Relaxed surfaces of SnAl8O14 (C2/m)

Miller indices refer to the conventional cell with roughly a = 28.4 Å, b = 3.0 Å, c = 11.4 Å, beta = 106.3°. A slab's termination, or an adsorbate's site, needn't be the most stable one. Unless it was free, the lattice is the bulk crystal's, which may come from another functional.

A (100) slab with H2O added as an adsorbate (32 Al, 2 H, 57 O and 4 Sn atoms), relaxed in r2SCAN with the first 28 atoms held:
95
Lattice="5.9219 0 0 0 11.4165 0 0 0 26.2382" pbc="T T F"
O 2.958 2.995 5.928
O 5.919 2.995 5.928
O 2.958 5.466 5.939
O 5.919 5.467 5.939
O 2.958 11.183 5.93
O 5.919 11.183 5.931
O 2.958 8.717 5.986
O 5.919 8.717 5.986
Al 1.477 4.25 6.153
Al 4.438 4.25 6.153
Al 1.478 9.94 6.19
Al 4.439 9.94 6.19
Al 2.958 1.38 6.712
Al 5.919 1.38 6.713
Al 2.958 7.084 6.787
Al 5.919 7.084 6.787
O 1.478 1.37 7.73
O 4.438 1.37 7.73
O 1.478 7.053 7.752
O 4.439 7.053 7.752
O 1.478 4.229 7.96
O 4.439 4.229 7.96
O 1.478 10.005 7.998
O 4.439 10.005 7.998
Al 2.958 4.327 8.881
Al 5.919 4.328 8.881
Al 2.958 9.857 8.923
Al 5.919 9.857 8.923
O 5.92 2.789 9.749
O 2.958 8.32 9.664
O 5.918 8.32 9.664
O 2.959 2.789 9.75
O 2.956 5.79 9.794
O 5.917 5.791 9.793
Al 1.477 7.208 9.758
Al 4.438 7.207 9.757
Sn 1.479 1.442 9.857
Sn 4.44 1.443 9.859
O 2.961 11.361 9.902
O 5.92 11.362 9.901
O 1.476 6.891 11.562
O 4.436 6.888 11.564
Al 2.954 5.786 11.7
Al 5.918 5.786 11.699
O 1.479 1.104 11.796
O 4.441 1.104 11.799
O 1.469 4.483 11.924
O 4.436 4.478 11.917
Al 0.006 11.236 12.052
Al 2.962 11.235 12.051
O 1.485 10.123 12.172
O 4.446 10.13 12.194
Sn 4.431 4.1 13.844
O 2.956 5.625 13.803
O 5.91 5.628 13.812
Sn 1.466 4.128 13.86
O -0.001 2.767 14.021
O 2.934 2.776 13.998
Al 1.493 9.804 13.97
Al 4.457 9.79 13.98
O 0.023 11.223 13.967
O 2.938 11.228 13.96
O 0.021 8.682 14.056
O 2.969 8.682 14.068
Al 0.003 7.14 14.783
Al 2.965 7.127 14.777
Al 0.01 1.238 14.94
Al 2.909 1.256 14.913
O 1.485 6.987 15.711
O 4.444 6.995 15.712
O 4.408 1.339 15.788
O 1.474 1.355 15.911
O 4.468 9.922 15.938
O 1.461 4.22 15.993
O 4.42 4.236 15.957
O 1.513 9.948 15.995
Al 3.008 9.808 16.896
Al 0.015 9.943 16.938
Al 2.953 4.189 16.989
Al 5.888 4.255 16.974
Al 1.48 7.049 17.521
Al 4.449 7.048 17.523
Al 4.455 1.371 17.573
O 5.883 0.156 17.708
O 2.972 8.235 17.736
O 0.008 8.295 17.722
Al 1.31 1.504 17.813
O 2.979 2.572 17.76
O 5.814 2.69 17.811
O 2.958 5.793 17.781
O 5.915 5.838 17.783
O 3.22 11.314 17.923
H 2.71 0.074 18.787
O 1.656 1.013 19.512
H 2.13 1.656 20.043

A (100) slab with H2O added as an adsorbate (32 Al, 2 H, 57 O and 4 Sn atoms), relaxed in r2SCAN with the first 28 atoms held:
95
Lattice="5.9219 0 0 0 11.4165 0 0 0 26.2382" pbc="T T F"
O 2.958 2.995 5.928
O 5.919 2.995 5.928
O 2.958 5.466 5.939
O 5.919 5.467 5.939
O 2.958 11.183 5.93
O 5.919 11.183 5.931
O 2.958 8.717 5.986
O 5.919 8.717 5.986
Al 1.477 4.25 6.153
Al 4.438 4.25 6.153
Al 1.478 9.94 6.19
Al 4.439 9.94 6.19
Al 2.958 1.38 6.712
Al 5.919 1.38 6.713
Al 2.958 7.084 6.787
Al 5.919 7.084 6.787
O 1.478 1.37 7.73
O 4.438 1.37 7.73
O 1.478 7.053 7.752
O 4.439 7.053 7.752
O 1.478 4.229 7.96
O 4.439 4.229 7.96
O 1.478 10.005 7.998
O 4.439 10.005 7.998
Al 2.958 4.327 8.881
Al 5.919 4.328 8.881
Al 2.958 9.857 8.923
Al 5.919 9.857 8.923
O 2.959 8.32 9.662
O 5.919 8.32 9.662
O 2.958 2.789 9.752
O 5.919 2.789 9.751
O 2.958 5.79 9.794
O 5.919 5.791 9.794
Al 1.478 7.209 9.757
Al 4.439 7.208 9.756
Sn 1.478 1.442 9.859
Sn 4.439 1.443 9.86
O 2.959 11.36 9.902
O 5.918 11.361 9.901
O 1.478 6.897 11.561
O 4.439 6.895 11.561
Al 2.958 5.793 11.702
Al 5.92 5.792 11.701
O 1.477 1.097 11.797
O 4.438 1.098 11.798
O 1.477 4.495 11.935
O 4.44 4.491 11.931
Al 2.957 11.223 12.044
Al 5.92 11.225 12.046
O 1.477 10.117 12.177
O 4.439 10.121 12.187
O 2.961 5.64 13.823
O 5.917 5.64 13.824
Sn 1.478 4.142 13.871
Sn 4.439 4.125 13.863
O 0.006 2.789 14.001
O 2.95 2.789 13.995
Al 1.479 9.802 13.978
Al 4.439 9.798 13.983
O 0.007 11.224 13.956
O 2.947 11.223 13.953
O 0 8.687 14.069
O 2.957 8.686 14.066
Al 2.959 7.145 14.796
Al 5.919 7.145 14.798
Al 0.012 1.258 14.897
Al 2.939 1.258 14.889
O 1.479 6.998 15.726
O 4.439 7.002 15.728
O 1.48 1.356 15.849
O 4.433 1.359 15.78
O 1.482 4.222 16.003
O 4.439 4.231 15.986
O 1.48 9.945 15.984
O 4.437 9.938 15.966
Al 2.964 9.917 16.938
Al 5.915 9.917 16.934
Al 2.967 4.211 17.008
Al 5.915 4.209 17.005
Al 1.478 7.064 17.532
Al 4.44 7.064 17.534
Al 4.444 1.339 17.573
Al 1.446 1.336 17.707
O 2.959 8.287 17.75
O 5.919 8.287 17.746
O 2.989 0.096 17.817
O 5.889 0.101 17.788
O 2.994 2.618 17.829
O 5.89 2.609 17.799
O 2.96 5.822 17.801
O 5.92 5.821 17.798
O 1.568 1.343 19.734
H 2.144 0.575 19.863
H 2.141 2.112 19.872

A (100) slab with H2O added as an adsorbate (32 Al, 2 H, 57 O and 4 Sn atoms), relaxed in r2SCAN with the first 28 atoms held:
95
Lattice="5.9219 0 0 0 11.4165 0 0 0 26.2382" pbc="T T F"
O 2.958 2.995 5.928
O 5.919 2.995 5.928
O 2.958 5.466 5.939
O 5.919 5.467 5.939
O 2.958 11.183 5.93
O 5.919 11.183 5.931
O 2.958 8.717 5.986
O 5.919 8.717 5.986
Al 1.477 4.25 6.153
Al 4.438 4.25 6.153
Al 1.478 9.94 6.19
Al 4.439 9.94 6.19
Al 2.958 1.38 6.712
Al 5.919 1.38 6.713
Al 2.958 7.084 6.787
Al 5.919 7.084 6.787
O 1.478 1.37 7.73
O 4.438 1.37 7.73
O 1.478 7.053 7.752
O 4.439 7.053 7.752
O 1.478 4.229 7.96
O 4.439 4.229 7.96
O 1.478 10.005 7.998
O 4.439 10.005 7.998
Al 2.958 4.327 8.881
Al 5.919 4.328 8.881
Al 2.958 9.857 8.923
Al 5.919 9.857 8.923
O 2.958 8.319 9.658
O 5.919 8.319 9.658
O 2.958 2.789 9.755
O 5.919 2.789 9.754
O 2.958 5.79 9.795
O 5.919 5.791 9.795
Al 1.478 7.209 9.753
Al 4.439 7.209 9.753
Sn 1.478 1.442 9.862
Sn 4.439 1.441 9.862
O 2.958 11.357 9.903
O 5.919 11.358 9.902
O 1.478 6.909 11.557
O 4.439 6.909 11.557
Al 2.957 5.81 11.706
Al 5.92 5.81 11.705
O 1.477 1.083 11.797
O 4.439 1.081 11.797
O 1.477 4.514 11.944
O 4.439 4.516 11.949
Al 2.958 11.203 12.035
Al 5.919 11.204 12.035
O 1.477 10.1 12.176
O 4.439 10.098 12.181
Sn 1.478 4.152 13.877
Sn 4.439 4.16 13.882
O 0.005 5.656 13.858
O 2.95 5.657 13.852
O 0 11.214 13.941
O 2.955 11.214 13.939
O 2.96 2.806 13.979
O 5.918 2.806 13.982
Al 1.477 9.794 13.982
Al 4.438 9.785 13.982
O 0.002 8.678 14.094
O 2.952 8.678 14.09
Al 2.959 1.265 14.845
Al 5.919 1.265 14.847
Al 0.011 7.149 14.86
Al 2.939 7.149 14.853
O 4.432 7 15.75
O 1.479 1.364 15.771
O 4.438 1.363 15.772
O 1.479 7.009 15.818
O 1.483 4.218 16.013
O 4.439 4.21 16.001
O 1.48 9.961 15.987
O 4.438 9.97 15.968
Al 2.965 9.928 16.939
Al 5.914 9.927 16.936
Al 2.966 4.208 17.02
Al 5.917 4.21 17.017
Al 4.443 7.067 17.543
Al 1.478 1.341 17.575
Al 4.44 1.341 17.577
Al 1.445 7.075 17.679
O 5.888 8.312 17.747
O 2.96 0.124 17.802
O 5.919 0.125 17.798
O 2.959 2.594 17.814
O 5.92 2.595 17.81
O 2.994 5.799 17.839
O 5.891 5.809 17.805
O 2.99 8.316 17.772
O 1.564 7.088 19.706
H 2.165 6.337 19.822
H 2.116 7.871 19.846

A (100) slab with NH3 added as an adsorbate (32 Al, 3 H, 1 N, 56 O and 4 Sn atoms), relaxed in r2SCAN with the first 28 atoms held:
96
Lattice="5.9219 0 0 0 11.4165 0 0 0 26.2382" pbc="T T F"
O 2.958 2.995 5.928
O 5.919 2.995 5.928
O 2.958 5.466 5.939
O 5.919 5.467 5.939
O 2.958 11.183 5.93
O 5.919 11.183 5.931
O 2.958 8.717 5.986
O 5.919 8.717 5.986
Al 1.477 4.25 6.153
Al 4.438 4.25 6.153
Al 1.478 9.94 6.19
Al 4.439 9.94 6.19
Al 2.958 1.38 6.712
Al 5.919 1.38 6.713
Al 2.958 7.084 6.787
Al 5.919 7.084 6.787
O 1.478 1.37 7.73
O 4.438 1.37 7.73
O 1.478 7.053 7.752
O 4.439 7.053 7.752
O 1.478 4.229 7.96
O 4.439 4.229 7.96
O 1.478 10.005 7.998
O 4.439 10.005 7.998
Al 2.958 4.327 8.881
Al 5.919 4.328 8.881
Al 2.958 9.857 8.923
Al 5.919 9.857 8.923
O 2.959 8.32 9.662
O 5.919 8.32 9.662
O 2.958 2.789 9.751
O 5.919 2.789 9.751
O 2.959 5.791 9.793
O 5.92 5.791 9.793
Al 1.478 7.209 9.756
Al 4.439 7.208 9.756
Sn 1.478 1.442 9.859
Sn 4.439 1.443 9.86
O 2.959 11.36 9.902
O 5.919 11.361 9.901
O 1.478 6.894 11.561
O 4.439 6.892 11.562
Al 2.958 5.79 11.698
Al 5.921 5.79 11.698
O 1.479 1.097 11.796
O 4.44 1.098 11.798
O 1.48 4.491 11.928
O 4.441 4.486 11.923
Al 0.001 11.223 12.041
Al 2.959 11.223 12.04
O 1.48 10.115 12.169
O 4.441 10.12 12.182
O 2.964 5.634 13.816
O 5.919 5.634 13.816
Sn 1.481 4.137 13.864
Sn 4.442 4.115 13.853
O 0.011 2.782 13.994
O 2.95 2.783 13.993
Al 1.481 9.798 13.969
Al 4.442 9.792 13.976
O 0.014 11.218 13.951
O 2.947 11.218 13.951
O 0.003 8.681 14.059
O 2.959 8.681 14.059
Al 0 7.14 14.787
Al 2.962 7.14 14.787
Al 0.022 1.252 14.891
Al 2.938 1.252 14.89
O 1.481 6.993 15.718
O 4.442 6.999 15.72
O 4.44 1.352 15.765
O 1.48 1.351 15.855
O 1.482 4.219 15.997
O 4.443 4.231 15.974
O 1.481 9.937 15.979
O 4.442 9.929 15.957
Al 2.968 9.913 16.929
Al 5.916 9.913 16.929
Al 2.971 4.203 16.996
Al 5.916 4.202 16.997
Al 1.481 7.058 17.521
Al 4.442 7.059 17.523
Al 4.44 1.331 17.553
Al 1.478 1.326 17.728
O 0 8.281 17.744
O 2.962 8.282 17.744
O 3.001 0.091 17.796
O 5.883 0.091 17.795
O 3.006 2.611 17.807
O 5.879 2.609 17.805
O 0 5.815 17.794
O 2.964 5.816 17.794
N 1.482 1.351 19.777
H 1.774 0.45 20.141
H 0.563 1.579 20.137
H 2.132 2.059 20.098

A (100) slab with NH3 added as an adsorbate (32 Al, 3 H, 1 N, 56 O and 4 Sn atoms), relaxed in r2SCAN with the first 28 atoms held:
96
Lattice="5.9219 0 0 0 11.4165 0 0 0 26.2382" pbc="T T F"
O 2.958 2.995 5.928
O 5.919 2.995 5.928
O 2.958 5.466 5.939
O 5.919 5.467 5.939
O 2.958 11.183 5.93
O 5.919 11.183 5.931
O 2.958 8.717 5.986
O 5.919 8.717 5.986
Al 1.477 4.25 6.153
Al 4.438 4.25 6.153
Al 1.478 9.94 6.19
Al 4.439 9.94 6.19
Al 2.958 1.38 6.712
Al 5.919 1.38 6.713
Al 2.958 7.084 6.787
Al 5.919 7.084 6.787
O 1.478 1.37 7.73
O 4.438 1.37 7.73
O 1.478 7.053 7.752
O 4.439 7.053 7.752
O 1.478 4.229 7.96
O 4.439 4.229 7.96
O 1.478 10.005 7.998
O 4.439 10.005 7.998
Al 2.958 4.327 8.881
Al 5.919 4.328 8.881
Al 2.958 9.857 8.923
Al 5.919 9.857 8.923
O 2.959 8.319 9.662
O 5.919 8.32 9.662
O 2.958 2.789 9.752
O 5.919 2.789 9.751
O 2.958 5.79 9.794
O 5.919 5.791 9.794
Al 1.478 7.209 9.756
Al 4.439 7.207 9.756
Sn 1.478 1.442 9.859
Sn 4.439 1.443 9.86
O 2.959 11.36 9.903
O 5.918 11.36 9.903
O 1.478 6.896 11.561
O 4.439 6.894 11.562
Al 2.957 5.792 11.701
Al 5.92 5.792 11.701
O 1.477 1.098 11.797
O 4.438 1.099 11.798
O 1.478 4.494 11.933
O 4.439 4.489 11.929
Al 2.957 11.225 12.045
Al 5.92 11.225 12.045
O 1.478 10.117 12.175
O 4.439 10.122 12.188
O 2.961 5.638 13.821
O 5.916 5.638 13.821
Sn 1.478 4.141 13.869
Sn 4.439 4.12 13.859
O 0.008 2.787 13.999
O 2.947 2.787 14
Al 1.478 9.802 13.976
Al 4.439 9.797 13.982
O 0.011 11.223 13.956
O 2.944 11.223 13.956
O 0 8.685 14.065
O 2.956 8.686 14.065
Al 2.959 7.144 14.793
Al 5.918 7.144 14.793
Al 0.019 1.256 14.897
Al 2.935 1.256 14.897
O 1.478 6.997 15.724
O 4.439 7.002 15.726
O 4.438 1.358 15.772
O 1.477 1.355 15.862
O 1.478 4.223 16.003
O 4.44 4.234 15.981
O 1.477 9.941 15.985
O 4.439 9.932 15.963
Al 2.965 9.918 16.934
Al 5.913 9.918 16.936
Al 2.966 4.207 17.002
Al 5.912 4.206 17.004
Al 1.477 7.062 17.527
Al 4.439 7.063 17.53
Al 4.438 1.338 17.56
Al 1.472 1.333 17.736
O 2.998 0.095 17.802
O 5.879 0.096 17.802
O 3.001 2.616 17.813
O 5.877 2.613 17.813
O 2.96 5.819 17.801
O 5.918 5.819 17.801
O 2.959 8.286 17.751
O 5.918 8.285 17.75
N 1.497 1.343 19.788
H 1.945 0.493 20.112
H 2.035 2.14 20.109
H 0.568 1.395 20.184

A (100) slab with NH3 added as an adsorbate (32 Al, 3 H, 1 N, 56 O and 4 Sn atoms), relaxed in r2SCAN with the first 28 atoms held:
96
Lattice="5.9219 0 0 0 11.4165 0 0 0 26.2382" pbc="T T F"
O 2.958 2.995 5.928
O 5.919 2.995 5.928
O 2.958 5.466 5.939
O 5.919 5.467 5.939
O 2.958 11.183 5.93
O 5.919 11.183 5.931
O 2.958 8.717 5.986
O 5.919 8.717 5.986
Al 1.477 4.25 6.153
Al 4.438 4.25 6.153
Al 1.478 9.94 6.19
Al 4.439 9.94 6.19
Al 2.958 1.38 6.712
Al 5.919 1.38 6.713
Al 2.958 7.084 6.787
Al 5.919 7.084 6.787
O 1.478 1.37 7.73
O 4.438 1.37 7.73
O 1.478 7.053 7.752
O 4.439 7.053 7.752
O 1.478 4.229 7.96
O 4.439 4.229 7.96
O 1.478 10.005 7.998
O 4.439 10.005 7.998
Al 2.958 4.327 8.881
Al 5.919 4.328 8.881
Al 2.958 9.857 8.923
Al 5.919 9.857 8.923
O 2.958 8.319 9.658
O 5.919 8.319 9.658
O 2.959 2.789 9.755
O 5.919 2.789 9.755
O 2.958 5.79 9.795
O 5.918 5.791 9.795
Al 1.478 7.209 9.753
Al 4.439 7.208 9.753
Sn 1.478 1.442 9.862
Sn 4.438 1.441 9.862
O 2.958 11.357 9.903
O 5.919 11.358 9.902
O 1.478 6.909 11.557
O 4.439 6.908 11.557
Al 2.957 5.81 11.706
Al 5.92 5.81 11.706
O 1.478 1.083 11.797
O 4.439 1.08 11.797
O 1.477 4.513 11.942
O 4.438 4.517 11.949
Al 2.958 11.202 12.034
Al 5.919 11.202 12.034
O 1.477 10.099 12.175
O 4.438 10.097 12.181
Sn 1.477 4.152 13.875
Sn 4.439 4.162 13.881
O 0.007 5.657 13.856
O 2.948 5.657 13.857
O 0.001 11.214 13.938
O 2.954 11.214 13.938
O 2.96 2.807 13.979
O 5.917 2.807 13.978
Al 1.477 9.794 13.981
Al 4.438 9.782 13.983
O 0.004 8.677 14.094
O 2.95 8.677 14.095
Al 2.958 1.265 14.842
Al 5.919 1.265 14.843
Al 0.018 7.148 14.862
Al 2.936 7.148 14.862
O 4.438 6.997 15.743
O 1.478 1.364 15.769
O 4.438 1.363 15.77
O 1.477 7.008 15.831
O 1.478 4.216 16.013
O 4.439 4.204 15.997
O 1.477 9.963 15.987
O 4.439 9.974 15.963
Al 2.965 9.925 16.934
Al 5.912 9.924 16.937
Al 2.964 4.21 17.015
Al 5.914 4.211 17.017
Al 4.437 7.066 17.532
Al 1.477 1.34 17.571
Al 4.439 1.34 17.573
Al 1.471 7.073 17.71
O 2.96 0.123 17.802
O 5.918 0.123 17.801
O 2.958 2.594 17.813
O 5.918 2.594 17.812
O 3 5.801 17.822
O 5.878 5.803 17.822
O 2.999 8.316 17.757
O 5.878 8.314 17.758
N 1.497 7.117 19.766
H 2.063 6.347 20.102
H 1.918 7.987 20.072
H 0.572 7.039 20.168

A (100) slab (32 Al, 56 O and 4 Sn atoms), relaxed in r2SCAN with the first 28 atoms held:
92
Lattice="5.9219 0 0 0 11.4165 0 0 0 26.2382" pbc="T T F"
O 2.958 2.995 5.928
O 5.919 2.995 5.928
O 2.958 5.466 5.939
O 5.919 5.467 5.939
O 2.958 11.183 5.93
O 5.919 11.183 5.931
O 2.958 8.717 5.986
O 5.919 8.717 5.986
Al 1.477 4.25 6.153
Al 4.438 4.25 6.153
Al 1.478 9.94 6.19
Al 4.439 9.94 6.19
Al 2.958 1.38 6.712
Al 5.919 1.38 6.713
Al 2.958 7.084 6.787
Al 5.919 7.084 6.787
O 1.478 1.37 7.73
O 4.438 1.37 7.73
O 1.478 7.053 7.752
O 4.439 7.053 7.752
O 1.478 4.229 7.96
O 4.439 4.229 7.96
O 1.478 10.005 7.998
O 4.439 10.005 7.998
Al 2.958 4.327 8.881
Al 5.919 4.328 8.881
Al 2.958 9.857 8.923
Al 5.919 9.857 8.923
O 2.958 8.32 9.66
O 5.919 8.32 9.66
O 2.958 2.789 9.753
O 5.919 2.789 9.752
O 2.958 5.79 9.795
O 5.919 5.79 9.795
Al 1.478 7.209 9.756
Al 4.439 7.209 9.755
Sn 1.478 1.442 9.861
Sn 4.439 1.442 9.861
O 2.958 11.358 9.903
O 5.919 11.358 9.903
O 1.478 6.902 11.56
O 4.439 6.902 11.56
Al 2.959 5.799 11.702
Al 5.919 5.799 11.703
O 1.478 1.09 11.798
O 4.439 1.09 11.797
O 1.478 4.505 11.944
O 4.439 4.506 11.943
Al 2.958 11.211 12.038
Al 5.919 11.211 12.038
O 1.478 10.109 12.18
O 4.439 10.109 12.183
O 2.958 5.651 13.839
O 5.919 5.651 13.839
Sn 1.478 4.15 13.88
Sn 4.439 4.15 13.878
O 2.956 11.22 13.947
O 5.921 11.22 13.947
O 2.958 2.804 13.986
O 5.919 2.804 13.986
Al 1.478 9.803 13.985
Al 4.439 9.802 13.986
O 2.958 8.691 14.081
O 5.919 8.691 14.081
Al 2.958 7.153 14.818
Al 5.919 7.153 14.818
Al 2.958 1.266 14.861
Al 5.919 1.266 14.861
O 1.478 7.005 15.744
O 4.439 7.006 15.743
O 1.478 1.367 15.78
O 4.439 1.365 15.782
O 1.478 4.224 16.012
O 4.439 4.222 16.01
O 1.478 9.957 15.99
O 4.439 9.96 15.989
Al 2.959 4.213 17.027
Al 5.919 4.213 17.028
Al 2.958 9.927 16.954
Al 5.919 9.927 16.954
Al 1.477 1.343 17.589
Al 4.439 1.343 17.589
Al 1.478 7.071 17.551
Al 4.439 7.071 17.551
O 2.958 0.128 17.802
O 5.92 0.128 17.802
O 2.957 2.599 17.814
O 5.92 2.598 17.813
O 2.959 5.827 17.81
O 5.919 5.827 17.81
O 2.958 8.294 17.754
O 5.919 8.294 17.754
